Relaxed crystal structures

RbAu (Fm-3m), relaxed in r2SCAN:
{"group": "Fm-3m", "cell": {"a": 6.957}, "sites": [["Rb", "4a", 0, 0, 0], ["Au", "4b", 0.5, 0.5, 0.5]]}

RbAu (Cmcm), relaxed in r2SCAN:
{"group": "Cmcm", "cell": {"a": 4.818, "b": 12.296, "c": 4.863}, "sites": [["Rb", "4c", 0, 0.359, 0.25], ["Au", "4c", 0, 0.0648, 0.25]]}

Cs2RbAu3 (P-3m1), relaxed in r2SCAN:
{"group": "P-3m1", "cell": {"a": 5.961, "c": 7.322}, "sites": [["Rb", "1a", 0, 0, 0], ["Cs", "2d", "1/3", "2/3", 0.3374], ["Au", "1b", 0, 0, 0.5], ["Au", "2d", "1/3", "2/3", 0.8451]]}

Cs2RbAu3 (Immm), relaxed in r2SCAN:
{"group": "Immm", "cell": {"a": 4.384, "b": 5.753, "c": 18.792}, "sites": [["Rb", "2a", 0, 0, 0], ["Au", "2c", 0.5, 0.5, 0], ["Cs", "4j", 0.5, 0, 0.3396], ["Au", "4j", 0.5, 0, 0.1459]]}

Cs2RbAg3 (P-3m1), relaxed in r2SCAN:
{"group": "P-3m1", "cell": {"a": 5.297, "c": 12.888}, "sites": [["Rb", "1a", 0, 0, 0], ["Cs", "2d", "1/3", "2/3", 0.6733], ["Ag", "1b", 0, 0, 0.5], ["Ag", "2d", "1/3", "2/3", 0.1522]]}

Cs2RbAu3 (P-3m1), relaxed in r2SCAN:
{"group": "P-3m1", "cell": {"a": 5.066, "c": 12.414}, "sites": [["Rb", "1a", 0, 0, 0], ["Cs", "2d", "1/3", "2/3", 0.6725], ["Au", "1b", 0, 0, 0.5], ["Au", "2d", "1/3", "2/3", 0.1551]]}

CsRbAu2 (Amm2), relaxed in r2SCAN:
{"group": "Amm2", "cell": {"a": 4.937, "b": 4.934, "c": 12.544}, "sites": [["Cs", "2a", 0, 0, 0.361], ["Rb", "2b", 0.5, 0, 0.6423], ["Au", "2a", 0, 0, 0.0682], ["Au", "2b", 0.5, 0, 0.9435]]}
